Relaxed structures: P63mc AlN(11-20) on P2/c InTaO4(010)

1 cell of AlN(11-20) on 1 of InTaO4(010), with [0001] along [100]; the film is strained by −2.0% and −4.6% in the plane and +2.6% along its normal. The learned potential PET-MAD placed the film on the substrate, for up to three pairs of terminations. DFT then relaxed up to 6 Å on each side of the interface, with the rest of the substrate held and the rest of the film rigid, and the same atoms of each slab alone.

The interface (24 Al, 8 In, 24 N, 32 O and 8 Ta atoms), relaxed in r2SCAN+rVV10:
96
Lattice="4.8373 0 0 0.1197 5.1607 0 0 0 53.76" pbc="T T F"
O 3.59 0.309 6.701
O 1.304 2.278 6.701
In 4.924 3.875 7.239
Ta 2.445 1.293 7.82
O 3.54 2.853 8.339
O 1.474 4.894 8.339
O 3.467 0.305 9.487
O 1.427 2.276 9.486
Ta 2.508 3.87 9.934
In 0.03 1.29 10.74
O 3.744 3.086 11.114
O 1.271 4.654 11.113
O 3.685 0.511 12.468
O 1.212 2.07 12.468
In 0.09 3.87 12.809
Ta 2.449 1.29 13.669
O 3.526 2.906 14.081
O 1.491 4.835 14.081
O 3.466 0.326 15.261
O 1.431 2.255 15.261
Ta 2.508 3.87 15.673
In 0.03 1.29 16.533
O 3.745 3.091 16.874
O 1.272 4.65 16.874
O 3.685 0.511 18.249
O 1.212 2.07 18.249
In 0.09 3.87 18.59
Ta 2.449 1.29 19.45
O 3.526 2.906 19.862
O 1.491 4.835 19.862
O 3.466 0.326 21.042
O 1.431 2.255 21.042
Ta 2.508 3.87 21.455
In 0.03 1.29 22.314
O 3.745 3.091 22.655
O 1.272 4.65 22.655
O 1.259 2.112 23.896
O 3.732 0.535 24.047
In 0.091 3.858 24.401
Ta 2.422 1.338 25.158
O 1.441 4.947 25.649
O 3.568 2.935 25.802
O 1.331 2.456 26.45
O 3.333 0.385 26.814
Ta 2.337 4.033 27.375
In 4.685 1.802 27.617
O 0.592 4.181 28.122
O 2.896 2.507 28.412
N 2.922 4.853 29.48
N 0.439 1.411 29.63
Al 4.773 4.83 29.636
Al 2.276 1.441 29.676
Al 2.354 4.029 31.122
N 2.857 2.252 31.227
Al 4.717 2.266 31.187
N 0.48 4.016 31.188
N 2.911 4.818 32.747
N 0.414 1.445 32.776
Al 2.281 1.436 32.791
Al 4.782 4.846 32.774
N 2.853 2.239 34.372
Al 4.721 2.267 34.366
N 0.474 4.028 34.361
Al 2.345 4.017 34.353
N 0.413 1.445 35.955
Al 2.281 1.432 35.955
N 2.912 4.817 35.954
Al 4.781 4.846 35.955
N 2.852 2.237 37.545
Al 4.721 2.265 37.545
N 0.473 4.026 37.545
Al 2.341 4.012 37.545
N 0.413 1.445 39.136
Al 2.281 1.432 39.135
N 2.912 4.817 39.135
Al 4.781 4.846 39.135
N 2.852 2.237 40.726
Al 4.721 2.265 40.726
N 0.473 4.026 40.726
Al 2.341 4.012 40.726
N 0.414 1.445 42.311
Al 2.28 1.43 42.311
N 2.912 4.817 42.312
Al 4.779 4.848 42.311
N 2.851 2.228 43.906
Al 4.721 2.272 43.886
N 0.469 4.035 43.906
Al 2.338 4.006 43.886
N 0.425 1.446 45.483
Al 2.291 1.421 45.526
N 2.917 4.814 45.486
Al 4.785 4.858 45.524
Al 4.642 2.4 46.919
Al 2.246 3.878 46.92
N 2.879 2.213 47.093
N 0.484 4.048 47.093

The strained slab of P63mc AlN(11-20) alone (24 Al and 24 N atoms), relaxed in r2SCAN+rVV10:
48
Lattice="4.8373 0 0 0.1197 5.1607 0 0 0 30.72" pbc="T T F"
N 0.42 1.473 6.587
N 2.935 4.793 6.588
Al 2.186 1.301 6.758
Al 4.701 4.979 6.76
N 2.856 2.23 8.204
Al 4.724 2.28 8.163
N 0.485 4.032 8.207
Al 2.352 4.002 8.161
Al 2.278 1.427 9.802
N 0.409 1.459 9.786
N 2.909 4.807 9.785
Al 4.78 4.855 9.802
N 2.85 2.236 11.385
Al 4.719 2.269 11.381
N 0.473 4.03 11.386
Al 2.342 4.013 11.38
N 0.41 1.447 12.974
Al 2.279 1.434 12.974
N 2.909 4.82 12.974
Al 4.778 4.848 12.974
N 2.85 2.239 14.564
Al 4.718 2.268 14.565
N 0.47 4.028 14.565
Al 2.339 4.014 14.565
N 0.41 1.447 16.155
Al 2.279 1.434 16.155
N 2.909 4.82 16.155
Al 4.778 4.848 16.155
N 2.85 2.239 17.745
Al 4.718 2.268 17.745
N 0.47 4.028 17.746
Al 2.339 4.014 17.745
N 0.411 1.447 19.331
Al 2.278 1.432 19.331
N 2.909 4.819 19.331
Al 4.776 4.85 19.331
N 2.849 2.23 20.925
Al 4.718 2.274 20.906
N 0.466 4.037 20.925
Al 2.335 4.008 20.906
N 0.422 1.448 22.503
Al 2.289 1.423 22.545
N 2.915 4.816 22.506
Al 4.783 4.86 22.543
Al 4.639 2.403 23.939
Al 2.244 3.88 23.939
N 2.877 2.216 24.112
N 0.482 4.05 24.113
